Relaxed structures: Ia-3 Y2O3(110) on R3m GeTe(11-20)

2 cells of Y2O3(110) on 6 of GeTe(11-20), with [001] along [0001]; the film is strained by +1.6% and −3.4% in the plane and +0.6% along its normal. The learned potential PET-MAD placed the film on the substrate, for up to three pairs of terminations. DFT then relaxed up to 6 Å on each side of the interface, with the rest of the substrate held and the rest of the film rigid, and the same atoms of each slab alone.

The strained slab of Ia-3 Y2O3(110) alone (120 O and 80 Y atoms), relaxed in r2SCAN+rVV10:
200
Lattice="8.92 6.0019 0 -8.077 12.0039 0 0 0 30.72" pbc="T T F"
O -0.057 7.608 6.677
O 0.364 16.611 6.677
O 6.378 7.353 6.753
O -2.12 10.354 6.752
Y -2.233 3.504 6.867
O 2.363 4.935 6.86
O -2.517 5.659 6.903
Y -1.811 12.507 6.867
O 2.785 13.939 6.859
O -2.096 14.662 6.902
Y -0.377 0.724 7.073
Y 4.112 3.772 7.084
Y -4.387 6.773 7.084
Y 0.044 9.727 7.073
O -0.26 3.013 7.327
Y 1.926 7.005 7.262
O 2.19 9.264 7.288
Y -6.572 10.006 7.262
O 0.161 12.016 7.327
O -6.309 12.265 7.288
Y -1.27 6.889 8.385
Y -0.848 15.892 8.385
O 3.061 2.758 8.617
O 3.482 11.761 8.617
Y 1.161 3.958 8.71
O 5.109 4.777 8.675
O -3.389 7.779 8.675
O 5.635 9.269 8.706
O -2.863 12.27 8.706
Y 1.583 12.96 8.711
Y 5.623 6.962 8.815
Y -2.876 9.963 8.815
O 0.751 6.138 8.953
O 7.728 6.062 9.001
O 3.437 7.284 8.964
O -0.77 9.063 9.001
O -5.061 10.285 8.964
O 1.173 15.141 8.953
Y 3.404 9.566 9.072
Y -5.095 12.567 9.072
O -0.204 3.096 10.349
O 0.217 12.099 10.349
O -1.989 5.98 10.425
O -1.567 14.983 10.424
Y 4.278 3.589 10.464
Y -4.22 6.59 10.465
O 1.903 9.014 10.632
O -6.596 12.015 10.632
Y -2.341 3.774 10.72
Y 2.092 6.758 10.705
Y -6.407 9.759 10.705
Y -1.919 12.777 10.72
O 2.293 4.511 10.751
O 2.715 13.514 10.751
Y -0.485 0.939 10.96
O 6.206 7.562 10.952
Y -0.064 9.942 10.96
O 4.428 10.465 11.039
O -2.293 10.563 10.952
O -4.07 13.466 11.039
Y 0.77 3.944 12.319
Y 1.192 12.947 12.319
O 4.939 4.439 12.413
O -3.559 7.44 12.413
O 3.453 7.396 12.399
O -5.046 10.397 12.399
O 0.771 6.249 12.476
O 1.193 15.252 12.476
Y -1.431 6.565 12.576
Y 3.06 9.587 12.576
Y -5.439 12.588 12.576
Y -1.01 15.568 12.576
O -1.422 4.267 12.74
O 7.604 5.724 12.678
O -0.895 8.725 12.678
O -1.001 13.27 12.74
O 0.757 1.775 12.753
Y 5.469 6.591 12.835
Y -3.029 9.592 12.835
O 1.178 10.778 12.753
O 4.372 10.536 14.131
O -4.127 13.537 14.131
O 1.943 4.267 14.212
Y 2.206 6.573 14.198
Y -6.293 9.574 14.198
O 2.365 13.27 14.212
O 6.575 7.791 14.381
O -1.924 10.792 14.381
Y -0.331 0.766 14.46
Y 4.127 3.768 14.458
Y -4.372 6.769 14.458
O 2.102 8.747 14.54
Y 0.09 9.769 14.46
O -6.396 11.748 14.54
Y -2.452 3.964 14.721
O -2.188 6.27 14.706
Y -2.031 12.967 14.721
O -1.767 15.273 14.706
O 4.303 6.001 14.787
O -4.195 9.002 14.787
Y 3.209 9.948 16.084
Y -5.289 12.949 16.084
O 0.65 1.812 16.241
O 7.496 5.76 16.166
O 1.177 6.269 16.18
O -1.002 8.761 16.166
O 1.071 10.815 16.241
O 1.599 15.272 16.18
Y 1.187 3.971 16.342
Y 5.615 6.949 16.343
Y -2.883 9.95 16.343
Y 1.609 12.974 16.342
O -1.017 4.287 16.444
O -0.595 13.29 16.444
O 3.315 3.098 16.505
O 5.223 9.141 16.52
O -3.276 12.142 16.52
O 3.737 12.101 16.505
Y -1.016 6.59 16.601
Y -0.595 15.593 16.601
O 4.243 6.091 17.896
O -4.255 9.092 17.896
Y -0.19 0.6 17.963
O 2.469 8.98 17.978
Y 0.232 9.603 17.963
O -6.03 11.981 17.978
O -2.54 6.015 18.148
O -2.119 15.018 18.148
Y -2.352 3.766 18.227
Y 2.107 6.769 18.226
Y -6.392 9.77 18.226
Y -1.931 12.769 18.227
O 6.756 7.518 18.306
O -1.742 10.519 18.306
Y 3.984 3.935 18.487
O 1.747 4.558 18.472
Y -4.514 6.936 18.487
O 2.168 13.561 18.472
O -0.029 7.446 18.555
O 0.393 16.449 18.555
Y 5.205 6.937 19.845
Y -3.294 9.938 19.845
O 0.493 1.472 19.924
O -0.987 4.406 19.911
O 0.915 10.475 19.924
O -0.566 13.409 19.911
O 5.223 9.264 19.985
O -3.275 12.265 19.985
Y -1.408 6.604 20.107
Y 3.03 9.571 20.086
Y -5.469 12.572 20.086
Y -0.986 15.607 20.107
O 3.148 2.727 20.22
O 3.57 11.73 20.22
Y 1.034 3.597 20.334
O 5.199 4.768 20.293
O 3.01 7.265 20.303
O -3.299 7.769 20.293
O -5.489 10.266 20.303
Y 1.456 12.6 20.334
Y -2.251 3.61 21.7
O 6.427 7.3 21.671
O -0.075 7.569 21.678
O -2.072 10.301 21.671
Y -1.83 12.613 21.7
O 0.347 16.572 21.678
O 2.121 4.782 21.948
O 2.542 13.785 21.948
Y -0.325 0.792 21.997
Y 0.097 9.795 21.997
Y 4.174 3.75 22.116
O -2.307 5.764 22.063
Y -4.325 6.751 22.116
O -1.886 14.767 22.063
O 2.298 9.31 22.221
O -6.201 12.311 22.221
O -0.16 3.027 22.341
O 0.261 12.03 22.341
Y 2.034 6.965 22.382
Y -6.465 9.965 22.382
Y -1.193 7.091 23.541
Y -0.771 16.094 23.541
O 5.237 4.911 23.575
O -3.261 7.912 23.575
O 5.582 9.296 23.591
O -2.916 12.297 23.591
Y 1.155 3.986 23.719
Y 5.675 6.995 23.719
Y -2.823 9.996 23.719
Y 1.577 12.989 23.719
O 2.916 2.761 23.818
O 3.337 11.764 23.818
O 3.487 7.43 23.936
O -5.012 10.431 23.936
O 0.614 5.998 24.041
O 7.753 6.222 23.958
O -0.746 9.223 23.958
Y 3.552 9.6 23.953
Y -4.947 12.6 23.953
O 1.035 15.001 24.041

The interface (66 Ge, 120 O, 66 Te and 80 Y atoms), relaxed in r2SCAN+rVV10:
332
Lattice="8.92 6.0019 0 -8.077 12.0039 0 0 0 56" pbc="T T F"
Te -0.215 2.761 7.608
Te 4.105 2.761 7.608
Te -4.253 8.763 7.608
Te 0.066 8.763 7.608
Te 4.386 8.762 7.608
Te 0.347 14.765 7.608
Ge -0.019 6.07 7.878
Ge 4.301 6.07 7.878
Ge 8.62 6.07 7.878
Ge -4.057 12.072 7.878
Ge 0.262 12.072 7.878
Ge 4.582 12.072 7.878
Ge 2.08 2.937 9.489
Ge -1.959 8.939 9.489
Ge 2.361 8.939 9.489
Ge 6.68 8.939 9.489
Ge -1.678 14.941 9.489
Ge 2.642 14.941 9.489
Te -2.236 5.783 9.682
Te 2.084 5.783 9.682
Te 6.403 5.783 9.682
Te -6.274 11.785 9.682
Te -1.955 11.785 9.682
Te 2.365 11.785 9.682
Te -0.178 2.795 11.875
Te 4.142 2.795 11.875
Te -4.216 8.797 11.875
Te 0.103 8.797 11.875
Te 4.423 8.797 11.875
Te 0.384 14.798 11.875
Ge 0.194 6.08 11.954
Ge 4.514 6.08 11.954
Ge 8.833 6.08 11.954
Ge -3.844 12.082 11.954
Ge 0.475 12.082 11.954
Ge 4.795 12.082 11.954
Ge 2.281 2.988 13.938
Te -2.186 5.795 13.938
Te 2.133 5.795 13.938
Te 6.453 5.795 13.938
Ge -1.757 8.99 13.938
Ge 2.562 8.99 13.938
Ge 6.882 8.99 13.938
Te -6.225 11.797 13.938
Te -1.905 11.797 13.938
Te 2.414 11.797 13.938
Ge -1.476 14.992 13.938
Ge 2.843 14.992 13.938
Te -0.167 2.794 16.027
Te 4.152 2.794 16.027
Ge 0.262 5.989 16.027
Ge 4.582 5.989 16.027
Ge 8.901 5.989 16.027
Te -4.206 8.796 16.027
Te 0.114 8.796 16.027
Te 4.433 8.796 16.027
Ge -3.776 11.991 16.027
Ge 0.543 11.991 16.027
Ge 4.863 11.991 16.027
Te 0.395 14.798 16.027
Ge 2.281 2.988 18.115
Te -2.186 5.795 18.115
Te 2.133 5.795 18.115
Te 6.453 5.795 18.115
Ge -1.757 8.99 18.115
Ge 2.562 8.99 18.115
Ge 6.882 8.99 18.115
Te -6.225 11.797 18.115
Te -1.905 11.797 18.115
Te 2.414 11.797 18.115
Ge -1.476 14.992 18.115
Ge 2.843 14.992 18.115
Te -0.167 2.794 20.203
Te 4.152 2.794 20.203
Ge 0.262 5.989 20.203
Ge 4.582 5.989 20.203
Ge 8.901 5.989 20.203
Te -4.206 8.796 20.203
Te 0.114 8.796 20.203
Te 4.433 8.796 20.203
Ge -3.776 11.991 20.203
Ge 0.543 11.991 20.203
Ge 4.863 11.991 20.203
Te 0.395 14.798 20.203
Ge 2.281 2.988 22.292
Te -2.186 5.795 22.292
Te 2.133 5.795 22.292
Te 6.453 5.795 22.292
Ge -1.757 8.99 22.292
Ge 2.562 8.99 22.292
Ge 6.882 8.99 22.292
Te -6.225 11.797 22.292
Te -1.905 11.797 22.292
Te 2.414 11.797 22.292
Ge -1.476 14.992 22.292
Ge 2.843 14.992 22.292
Ge 0.084 5.985 24.179
Ge 4.496 6.054 24.224
Te -0.188 2.786 24.331
Ge 8.859 5.969 24.291
Te 0.108 8.774 24.328
Te 4.462 8.791 24.3
Te -3.896 14.8 24.34
Ge -3.744 12.037 24.433
Te -4.302 8.796 24.482
Ge 0.521 11.973 24.47
Te 0.407 14.783 24.465
Ge 4.558 12.018 24.567
Ge -1.81 8.999 26.392
Ge 2.109 2.98 26.455
Te 6.39 5.716 26.461
Te 2.052 5.83 26.51
Ge 2.515 9.026 26.509
Ge 6.809 8.967 26.471
Te -6.349 11.824 26.458
Te -1.819 11.787 26.518
Te 2.402 11.82 26.465
Ge 2.685 15.013 26.487
Ge -1.61 14.756 26.67
Te -2.233 5.801 26.785
Ge 4.277 5.497 28.214
Ge 8.588 6.08 28.209
Te -0.16 2.811 28.348
Te 4.011 2.77 28.344
Te 0.158 8.851 28.316
Ge 0.036 6.14 28.429
Te 4.395 8.66 28.528
Te -4.106 9.12 28.675
Ge 4.594 11.321 28.939
Te -0.025 14.896 28.973
Ge -2.986 11.54 29.341
Ge 1.857 13.073 29.929
O -3.485 5.337 30.661
O -1.887 11.131 30.83
Y -6.121 10.617 30.932
Y 2.485 7.669 30.997
O 6.698 8.021 31.134
O -6.037 12.754 31.093
Y 0.285 10.134 31.217
O -3.202 14.227 31.234
O 2.709 14.276 31.216
Y -0.157 1.17 31.284
Y 4.294 4.279 31.269
Y -4.139 7.356 31.266
O 2.417 9.946 31.267
O 0.774 12.372 31.312
Y -1.675 4.093 31.417
O 2.559 5.552 31.398
Y -1.34 13.335 31.508
O 0.469 7.965 31.555
O 0.864 16.92 31.611
O 0.292 3.217 31.681
O 5.636 5.201 32.69
O -2.826 8.228 32.671
O -4.866 10.81 32.732
Y -4.634 13.271 32.664
O 3.651 7.973 32.829
Y 3.871 10.248 32.803
Y 1.344 4.521 32.989
O -0.709 5.481 32.962
Y 5.835 7.44 33.037
O -0.221 14.434 33.041
O 3.341 3.445 33.127
Y -2.696 10.448 33.066
O 3.858 12.472 33.063
Y 1.758 13.453 33.124
Y -0.727 7.62 33.327
O 5.997 9.729 33.289
O -0.525 9.995 33.289
O 7.961 6.896 33.412
O -2.472 12.618 33.359
Y -0.344 16.637 33.368
Y 4.449 4.623 34.695
Y -4.005 7.622 34.715
O -5.598 12.921 34.741
O 0.271 3.457 34.794
O 2.883 9.98 34.764
O 0.698 12.43 34.778
O 2.779 14.471 34.83
Y -1.602 4.613 34.92
O 2.342 5.512 34.877
Y 2.886 7.641 34.945
Y -5.628 10.668 34.92
Y -1.212 13.617 34.963
O -2.015 6.822 35.126
O 4.989 6.759 35.117
O 0.676 7.982 35.053
O -3.485 9.773 35.079
O -1.616 15.796 35.14
O 1.116 16.935 35.09
Y 0.271 1.28 35.201
Y 0.674 10.259 35.203
O 5.931 9.766 36.496
O -2.568 12.767 36.496
O 3.733 3.651 36.577
Y 1.498 4.277 36.564
O 4.155 12.654 36.577
Y 1.919 13.28 36.564
O 7.644 6.691 36.746
O -0.855 9.692 36.746
Y -0.665 7.441 36.825
Y 3.794 10.444 36.824
Y -4.704 13.445 36.824
Y -0.244 16.444 36.825
O -0.476 5.192 36.905
O -0.055 14.195 36.905
Y 5.67 7.609 37.086
O 3.434 8.233 37.071
Y -2.829 10.61 37.086
O -5.065 11.234 37.071
O 1.238 2.119 37.153
O 1.66 11.121 37.153
Y -2.006 4.619 38.449
Y -1.585 13.622 38.449
O 2.167 5.115 38.545
O 0.68 8.073 38.531
O 2.589 14.118 38.545
O 1.101 17.076 38.531
O -2.004 6.926 38.606
O -1.582 15.929 38.606
Y -0.134 1.26 38.708
Y 4.292 4.24 38.707
Y -4.207 7.241 38.707
Y 0.287 10.263 38.708
O 4.83 6.401 38.809
O -3.669 9.402 38.809
O 6.903 8.451 38.885
O 4.721 10.943 38.871
O -1.596 11.453 38.885
O -3.778 13.944 38.871
Y 2.696 7.268 38.966
Y -5.802 10.269 38.966
O 1.177 2.208 40.262
O -0.831 4.94 40.343
Y -0.565 7.247 40.328
O 1.599 11.211 40.262
O -0.409 13.943 40.343
Y -0.144 16.25 40.328
O 3.803 8.463 40.513
O -4.696 11.464 40.513
Y 1.353 4.443 40.591
Y 5.816 7.442 40.592
Y -2.683 10.443 40.592
Y 1.775 13.445 40.591
O 7.828 6.42 40.671
O -0.67 9.421 40.671
O 3.538 3.943 40.838
O 3.96 12.946 40.838
O 1.531 6.676 40.92
Y 3.694 10.639 40.852
Y -4.805 13.64 40.852
O 1.953 15.678 40.92
Y 0.014 1.616 42.216
Y 0.435 10.619 42.216
O 4.726 6.433 42.297
O -1.593 6.943 42.31
O -3.773 9.434 42.297
O -1.172 15.946 42.31
O 6.798 8.485 42.373
O -1.7 11.486 42.373
Y -1.584 4.642 42.474
Y 2.844 7.622 42.474
Y -5.654 10.623 42.474
Y -1.163 13.645 42.474
O 0.541 3.768 42.637
O 5.133 10.961 42.576
O 0.963 12.771 42.637
O -3.366 13.962 42.576
Y 4.712 4.262 42.733
Y -3.786 7.263 42.733
O 2.45 9.814 42.651
O -6.049 12.815 42.651
O 1.477 6.742 44.008
O 1.898 15.745 44.008
O 8.198 6.647 44.098
Y 5.969 7.273 44.094
O -0.3 9.648 44.098
Y -2.53 10.274 44.094
O 3.19 3.699 44.296
Y -0.672 7.435 44.334
Y 3.813 10.452 44.348
O 3.611 12.702 44.296
Y -4.685 13.453 44.348
Y -0.25 16.438 44.334
O 4 8.197 44.418
O -4.499 11.198 44.418
Y 1.205 4.616 44.588
O -1.03 5.226 44.627
Y 1.626 13.619 44.588
O -0.609 14.229 44.627
O 5.687 5.112 44.703
O -2.811 8.113 44.703
Y 2.506 7.642 45.986
O 6.674 8.153 46.05
Y -5.993 10.643 45.986
O -1.825 11.154 46.05
O 2.468 9.932 46.086
O 5.149 11.077 46.098
O -6.031 12.933 46.086
O -3.349 14.078 46.098
Y -0.138 1.251 46.237
Y 0.283 10.254 46.237
Y 4.326 4.255 46.349
Y -4.173 7.256 46.349
O 0.275 7.935 46.346
O 0.696 16.938 46.346
O 0.375 3.434 46.382
O 2.424 5.451 46.433
O 0.797 12.437 46.382
O 2.845 14.454 46.433
Y -1.749 4.327 46.67
Y -1.327 13.33 46.67
O 5.731 5.202 47.743
O -2.768 8.203 47.743
O 3.712 7.954 47.767
Y 3.975 10.211 47.8
O -4.787 10.954 47.767
Y -4.524 13.212 47.8
Y 1.371 4.443 47.975
Y 5.862 7.491 47.982
Y -2.636 10.492 47.982
Y 1.792 13.446 47.975
O 3.122 3.284 48.2
O -0.503 5.549 48.163
Y -0.788 7.711 48.19
O 3.544 12.287 48.2
O -0.081 14.552 48.163
Y -0.366 16.714 48.19
O 8.032 6.858 48.295
O -0.466 9.859 48.295
O 5.958 9.612 48.37
O -2.54 12.613 48.37

The strained slab of Ia-3 Y2O3(110) alone (120 O and 80 Y atoms), relaxed in r2SCAN+rVV10:
200
Lattice="8.92 6.0019 0 -8.077 12.0039 0 0 0 30.72" pbc="T T F"
O 5.315 11.236 6.689
O -3.183 14.237 6.689
Y 2.382 7.642 6.777
O 6.672 8.019 6.762
O 2.437 9.812 6.791
Y -6.117 10.642 6.776
O -1.827 11.02 6.762
O -6.062 12.812 6.79
O 2.595 5.481 6.907
O 3.016 14.483 6.907
Y -0.171 1.241 7.006
Y 4.346 4.245 7.006
Y -4.153 7.246 7.006
Y 0.25 10.244 7.006
O 0.354 7.946 7.133
O 0.775 16.949 7.133
O 0.268 3.322 7.154
Y -1.796 4.145 7.194
O 0.69 12.325 7.154
Y -1.374 13.148 7.194
Y 3.897 10.273 8.345
Y -4.601 13.274 8.344
O 5.66 5.21 8.377
O -2.838 8.211 8.377
O 3.63 7.936 8.502
O -4.868 10.937 8.502
Y 1.332 4.492 8.608
Y 1.754 13.495 8.609
O -0.685 5.475 8.662
Y 5.828 7.442 8.729
Y -2.67 10.443 8.729
O -0.263 14.478 8.662
O 3.384 3.456 8.772
O 3.805 12.459 8.772
Y -0.747 7.629 9.026
O 6.003 9.665 9.048
O -2.496 12.666 9.048
Y -0.326 16.632 9.026
O 7.994 6.937 9.052
O -0.505 9.938 9.052
O 0.307 3.467 10.426
Y 4.47 4.642 10.387
Y -4.029 7.643 10.387
O 2.915 9.977 10.416
O 0.728 12.47 10.426
O -5.583 12.978 10.416
O 2.36 5.512 10.501
O 2.781 14.515 10.501
Y -1.583 4.635 10.619
Y 2.896 7.672 10.633
Y -5.603 10.674 10.633
Y -1.161 13.638 10.619
O 0.702 7.976 10.732
O 1.123 16.978 10.732
O -2.007 6.832 10.806
O 5.012 6.768 10.792
O -3.486 9.769 10.792
O -1.586 15.834 10.806
Y 0.301 1.299 10.878
Y 0.722 10.301 10.878
O 3.757 3.68 12.247
Y 1.522 4.305 12.233
O 5.954 9.794 12.165
O 4.178 12.683 12.247
O -2.544 12.795 12.165
Y 1.943 13.308 12.233
O 7.668 6.719 12.415
O -0.831 9.72 12.415
Y -0.642 7.469 12.494
Y 3.818 10.472 12.493
Y -4.68 13.473 12.493
Y -0.22 16.472 12.494
O -0.453 5.22 12.575
O -0.031 14.223 12.575
O 3.458 8.262 12.74
O -5.041 11.263 12.74
O 1.262 2.147 12.822
Y 5.694 7.637 12.755
Y -2.805 10.638 12.755
O 1.683 11.15 12.822
Y -1.983 4.647 14.119
Y -1.561 13.65 14.119
O 2.191 5.143 14.215
O 0.704 8.101 14.2
O 2.612 14.146 14.215
O 1.125 17.104 14.2
O -1.98 6.954 14.276
O -1.558 15.957 14.276
Y -0.11 1.289 14.377
Y 4.316 4.269 14.377
Y -4.183 7.27 14.377
Y 0.311 10.292 14.377
O 4.854 6.429 14.479
O -3.645 9.43 14.479
O 4.744 10.971 14.54
O -3.754 13.972 14.54
Y 2.72 7.296 14.635
O 6.926 8.48 14.554
Y -5.779 10.297 14.635
O -1.572 11.481 14.554
O 1.201 2.236 15.931
O 1.623 11.239 15.931
O -0.807 4.969 16.012
Y -0.542 7.275 15.998
O -0.385 13.972 16.012
Y -0.12 16.278 15.998
O 3.826 8.492 16.182
O -4.672 11.493 16.182
Y 1.377 4.471 16.261
O 7.852 6.448 16.34
Y 5.839 7.47 16.261
O -0.646 9.449 16.34
Y -2.659 10.471 16.261
Y 1.799 13.474 16.261
O 3.562 3.971 16.507
Y 3.718 10.667 16.521
O 3.983 12.974 16.507
Y -4.781 13.668 16.521
O 1.555 6.704 16.59
O 1.976 15.707 16.59
Y 0.038 1.644 17.886
Y 0.459 10.647 17.886
O 4.749 6.461 17.967
O -1.57 6.972 17.98
O 6.822 8.513 18.043
O -3.749 9.462 17.967
O -1.676 11.514 18.043
O -1.148 15.975 17.98
Y -1.561 4.67 18.143
Y 2.868 7.651 18.143
Y -5.63 10.652 18.143
Y -1.139 13.673 18.143
O 5.156 10.989 18.245
O -3.342 13.99 18.245
O 0.565 3.796 18.307
O 2.474 9.842 18.32
O -6.025 12.843 18.32
O 0.986 12.799 18.307
Y 4.736 4.29 18.402
Y -3.763 7.291 18.402
O 1.5 6.771 19.677
O 1.922 15.774 19.677
O 8.222 6.675 19.767
Y 5.992 7.302 19.764
O -0.277 9.676 19.767
Y -2.506 10.303 19.764
O 3.214 3.727 19.965
Y -0.648 7.464 20.003
Y 3.837 10.48 20.018
O 3.635 12.73 19.965
Y -4.661 13.481 20.018
Y -0.227 16.467 20.003
O 4.023 8.226 20.087
O -4.475 11.227 20.087
Y 1.229 4.644 20.257
O -1.007 5.254 20.296
Y 1.65 13.647 20.257
O -0.585 14.257 20.296
O 5.711 5.14 20.372
O -2.788 8.141 20.372
Y 2.53 7.671 21.655
O 6.698 8.181 21.719
Y -5.969 10.672 21.655
O -1.801 11.182 21.719
O 2.492 9.961 21.755
O 5.173 11.106 21.768
O -6.007 12.961 21.755
O -3.325 14.107 21.768
Y -0.115 1.279 21.907
Y 0.307 10.282 21.907
Y 4.35 4.283 22.018
Y -4.149 7.284 22.018
O 0.299 7.963 22.015
O 0.72 16.966 22.015
O 0.399 3.462 22.051
O 2.447 5.479 22.102
O 0.82 12.465 22.051
O 2.869 14.482 22.102
Y -1.725 4.356 22.34
Y -1.304 13.359 22.34
O 5.755 5.231 23.412
O 3.736 7.982 23.436
O -2.744 8.232 23.412
O -4.763 10.983 23.436
Y 3.998 10.24 23.469
Y -4.5 13.241 23.469
Y 1.395 4.472 23.644
Y 1.816 13.475 23.644
Y 5.886 7.519 23.651
Y -2.613 10.52 23.651
O -0.479 5.578 23.833
O -0.058 14.581 23.833
O 3.146 3.313 23.869
Y -0.764 7.739 23.859
O 3.568 12.316 23.869
Y -0.343 16.742 23.859
O 8.056 6.887 23.965
O 5.982 9.64 24.04
O -0.443 9.888 23.965
O -2.517 12.641 24.04
